Relaxed crystal structures

Tl4O2(CO2) (P-3m1), relaxed in r2SCAN:
{"group": "P-3m1", "cell": {"a": 3.537, "c": 20.047}, "sites": [["Tl", "2c", 0, 0, 0.2607], ["Tl", "2d", "1/3", "2/3", 0.4115], ["C", "1a", 0, 0, 0], ["O", "2c", 0, 0, 0.058], ["O", "2d", "1/3", "2/3", 0.6639]]}

Tl4O2(CO2) (P21), relaxed in r2SCAN:
{"group": "P2_1", "cell": {"a": 7.563, "b": 5.857, "c": 8.643, "beta": 95.91}, "sites": [["Tl", "2a", 1.0086, 1.0812, 0.1239], ["Tl", "2a", 0.5716, 0.9927, 0.3362], ["Tl", "2a", 0.4133, -0.0176, 0.9162], ["Tl", "2a", 0.1489, -0.03, 0.5378], ["C", "2a", 0.7202, -0.0239, 0.6924], ["O", "2a", 0.784, 0.2582, 0.237], ["O", "2a", 0.8005, 0.0515, 0.5771], ["O", "2a", 0.7993, 0.957, 0.829], ["O", "2a", 0.5534, 0.9186, 0.6642]]}

Tl4O2(CO2) (P21/m), relaxed in r2SCAN:
{"group": "P2_1/m", "cell": {"a": 14.597, "b": 3.55, "c": 7.173, "beta": 87.66}, "sites": [["Tl", "2e", 0.0403, 0.75, 0.7901], ["Tl", "2e", 0.1844, 0.75, 0.1561], ["Tl", "2e", 0.2345, 0.25, 0.5996], ["Tl", "2e", 0.4294, 0.25, 0.2393], ["C", "2e", 0.3646, 0.75, 0.8203], ["O", "2e", 0.0941, 0.25, 1.0115], ["O", "2e", 0.2763, 0.75, 0.857], ["O", "2e", 0.4209, 0.75, 0.9537], ["O", "2e", 0.3935, 0.75, 0.6498]]}

Tl4O2(CO2) (P21/m), relaxed in r2SCAN:
{"group": "P2_1/m", "cell": {"a": 14.411, "b": 3.691, "c": 6.812, "beta": 86.45}, "sites": [["Tl", "2e", 0.004, 0.75, 0.7761], ["Tl", "2e", 0.2005, 0.75, 0.0878], ["Tl", "2e", 0.1924, 0.25, 0.5893], ["Tl", "2e", 0.4219, 0.25, 0.2621], ["C", "2e", 0.3707, 0.75, 0.7569], ["O", "2e", 0.1013, 0.25, 0.9253], ["O", "2e", 0.2785, 0.75, 0.7597], ["O", "2e", 0.4095, 0.75, 0.9193], ["O", "2e", 0.4166, 0.75, 0.591]]}

Tl4O2(CO2) (P-1), relaxed in r2SCAN:
{"group": "P-1", "cell": {"a": 9.712, "b": 6.756, "c": 6.485, "alpha": 62.41, "beta": 89.4, "gamma": 92.12}, "sites": [["Tl", "2i", 0.0574, 0.8476, 0.2768], ["Tl", "2i", 0.1288, 0.3947, 0.1971], ["Tl", "2i", 0.3639, 0.4268, 0.7687], ["Tl", "2i", 0.2658, 0.9332, 0.7032], ["C", "2i", 0.393, 0.8225, 0.1706], ["O", "2i", -0.0349, 0.2223, 0.0475], ["O", "2i", 0.3043, 0.9755, 0.0976], ["O", "2i", 0.4108, 0.7064, 0.0591], ["O", "2i", 0.4654, 0.7803, 0.3497]]}

Tl4O2(CO2) (P-1), relaxed in r2SCAN:
{"group": "P-1", "cell": {"a": 7.451, "b": 5.686, "c": 35.061, "alpha": 88.13, "beta": 89.12, "gamma": 90.01}, "sites": [["Tl", "2i", 0.7743, 0.4945, 0.0276], ["Tl", "2i", 0.3402, 0.9923, 0.0387], ["Tl", "2i", 0.6528, 0.9757, 0.1206], ["Tl", "2i", 0.085, 0.4779, 0.1099], ["Tl", "2i", 0.2021, 0.965, 0.1747], ["Tl", "2i", 0.7647, 0.4616, 0.1882], ["Tl", "2i", 0.0781, 0.4443, 0.2668], ["Tl", "2i", 0.5055, 0.9476, 0.2597], ["Tl", "2i", 0.1355, 0.7835, 0.3613], ["Tl", "2i", 0.6369, 0.779, 0.3622], ["Tl", "2i", 0.3863, 0.2813, 0.3617], ["Tl", "2i", 0.882, 0.28, 0.3622], ["Tl", "2i", 0.1294, 0.0925, 0.4485], ["Tl", "2i", 0.6281, 0.0894, 0.4491], ["Tl", "2i", 0.3773, 0.5914, 0.4486], ["Tl", "2i", 0.8806, 0.5904, 0.4489], ["C", "2i", 0.9348, 0.9902, 0.0494], ["C", "2i", 0.4915, 0.4802, 0.0991], ["C", "2i", 0.361, 0.4607, 0.1983], ["C", "2i", 0.9115, 0.9485, 0.2468], ["O", "2i", 0.7627, 0.9901, 0.0495], ["O", "2i", 0.023, 0.1867, 0.0492], ["O", "2i", 0.023, 0.7937, 0.0492], ["O", "2i", 0.6634, 0.4803, 0.0989], ["O", "2i", 0.4032, 0.2835, 0.0993], ["O", "2i", 0.4032, 0.6767, 0.0993], ["O", "2i", 0.1895, 0.4614, 0.1957], ["O", "2i", 0.4487, 0.2638, 0.1996], ["O", "2i", 0.4489, 0.6571, 0.1995], ["O", "2i", 0.083, 0.9504, 0.2443], ["O", "2i", 0.822, 0.1441, 0.2481], ["O", "2i", 0.8235, 0.7513, 0.2484], ["O", "2i", 0.1333, 0.4342, 0.4038], ["O", "2i", 0.6308, 0.4371, 0.4066], ["O", "2i", 0.3826, 0.936, 0.405], ["O", "2i", 0.8819, 0.9351, 0.4056]]}

Tl4O2(CO2) (C2/m), relaxed in r2SCAN:
{"group": "C2/m", "cell": {"a": 19.134, "b": 5.8, "c": 7.378, "beta": 98.16}, "sites": [["Tl", "4i", 0.0345, 0, 0.2435], ["Tl", "4i", 0.1851, 0, 0.8365], ["Tl", "4i", 0.3384, 0, 0.5907], ["Tl", "4i", 0.4195, 0, 0.1018], ["C", "4i", 0.2069, 0, 0.2583], ["O", "4g", 0, 0.2504, 0], ["O", "4i", 0.2139, 0, 0.4333], ["O", "8j", 0.2024, 0.1927, 0.1678]]}

Tl4O2(CO2) (P21/m), relaxed in r2SCAN:
{"group": "P2_1/m", "cell": {"a": 57.877, "b": 3.688, "c": 6.84, "beta": 85.3}, "sites": [["Tl", "2e", 0.0007, 0.75, 0.7692], ["Tl", "2e", 0.0506, 0.25, 0.6066], ["Tl", "2e", 0.1003, 0.75, 0.4426], ["Tl", "2e", 0.1507, 0.25, 0.2867], ["Tl", "2e", 0.1978, 0.75, 0.0948], ["Tl", "2e", 0.0492, 0.75, 0.0677], ["Tl", "2e", 0.0991, 0.25, 0.9053], ["Tl", "2e", 0.149, 0.75, 0.7404], ["Tl", "2e", 0.1995, 0.25, 0.5909], ["Tl", "2e", 0.2562, 0.75, 0.7577], ["Tl", "2e", 0.2937, 0.25, 0.2207], ["Tl", "2e", 0.3443, 0.75, 0.4029], ["Tl", "2e", 0.3549, 0.25, 0.9214], ["Tl", "2e", 0.4069, 0.75, 0.1018], ["Tl", "2e", 0.4428, 0.25, 0.5603], ["Tl", "2e", 0.4947, 0.75, 0.7404], ["C", "2e", 0.242, 0.25, 0.2585], ["C", "2e", 0.3082, 0.75, 0.7581], ["C", "2e", 0.3909, 0.25, 0.5682], ["C", "2e", 0.4587, 0.75, 0.0942], ["O", "2e", 0.0249, 0.25, 0.9186], ["O", "2e", 0.0748, 0.75, 0.7558], ["O", "2e", 0.1247, 0.25, 0.5923], ["O", "2e", 0.1749, 0.75, 0.432], ["O", "2e", 0.2191, 0.25, 0.2609], ["O", "2e", 0.2512, 0.25, 0.4205], ["O", "2e", 0.2538, 0.25, 0.0927], ["O", "2e", 0.3309, 0.75, 0.7565], ["O", "2e", 0.299, 0.75, 0.5948], ["O", "2e", 0.2957, 0.75, 0.9218], ["O", "2e", 0.3683, 0.25, 0.5665], ["O", "2e", 0.3998, 0.25, 0.7329], ["O", "2e", 0.4037, 0.25, 0.4058], ["O", "2e", 0.4814, 0.75, 0.0957], ["O", "2e", 0.4498, 0.75, 0.9296], ["O", "2e", 0.446, 0.75, 0.2566]]}

Tl4O2(CO2) (Cm), relaxed in r2SCAN:
{"group": "Cm", "cell": {"a": 15.439, "b": 3.501, "c": 7.434, "beta": 79.54}, "sites": [["Tl", "2a", 0.128, 0.5, 0.054], ["Tl", "2a", 0.9415, 0.5, 0.8712], ["Tl", "2a", 0.236, 0, 0.6313], ["Tl", "2a", 0.9258, 0, 0.3346], ["C", "2a", 0.1035, 0.5, 0.4869], ["O", "2a", 0.0087, 0, 0.0472], ["O", "2a", 1.0397, 0.5, 0.3961], ["O", "2a", 1.0892, 0.5, 0.6631], ["O", "2a", 0.1838, 0.5, 0.4005]]}

Tl4O2(CO2) (Pc), relaxed in r2SCAN:
{"group": "Pc", "cell": {"a": 7.916, "b": 9.078, "c": 10.562, "beta": 93.18}, "sites": [["Tl", "2a", 0, 0.0133, 0], ["Tl", "2a", 0.059, 0.349, 0.3676], ["Tl", "2a", 0.0629, 0.2851, 0.7463], ["Tl", "2a", 0.2692, 0.3165, 0.07], ["Tl", "2a", 0.4312, 0.1642, 0.5479], ["Tl", "2a", 0.6039, 0.1971, 0.8597], ["Tl", "2a", 0.6452, 0.1911, 0.2537], ["Tl", "2a", 0.729, 0.4862, 0.566], ["C", "2a", 0.2438, 0.0332, 0.2746], ["C", "2a", 0.4542, 0.49, 0.3054], ["O", "2a", 0.0914, 0.083, 0.2672], ["O", "2a", 0.1433, 0.2111, 0.5477], ["O", "2a", 0.2934, 0.0512, 0.8681], ["O", "2a", 0.3458, 0.0664, 0.1873], ["O", "2a", 0.3781, 0.3655, 0.321], ["O", "2a", 0.3704, 0.3928, 0.7752], ["O", "2a", 0.5622, 0.3077, 0.06], ["O", "2a", 0.6172, 0.4946, 0.3183]]}

Tl4O2(CO2) (Pc), relaxed in r2SCAN+rVV10:
{"group": "Pc", "cell": {"a": 7.718, "b": 8.896, "c": 10.373, "beta": 92.53}, "sites": [["Tl", "2a", 0, 0.0132, 0], ["Tl", "2a", 0.0665, 0.3496, 0.3565], ["Tl", "2a", 0.0652, 0.2863, 0.7423], ["Tl", "2a", 0.2781, 0.3174, 0.059], ["Tl", "2a", 0.4483, 0.1706, 0.5397], ["Tl", "2a", 0.6235, 0.1916, 0.8482], ["Tl", "2a", 0.6658, 0.1869, 0.2439], ["Tl", "2a", 0.7513, 0.4862, 0.5561], ["C", "2a", 0.256, 0.0289, 0.27], ["C", "2a", 0.4691, 0.4907, 0.2952], ["O", "2a", 0.0973, 0.0742, 0.2612], ["O", "2a", 0.1523, 0.2128, 0.5405], ["O", "2a", 0.3082, 0.0539, 0.8664], ["O", "2a", 0.3604, 0.0654, 0.1812], ["O", "2a", 0.3928, 0.3641, 0.3166], ["O", "2a", 0.3816, 0.3919, 0.7612], ["O", "2a", 0.5766, 0.3067, 0.0494], ["O", "2a", 0.6363, 0.4971, 0.306]]}
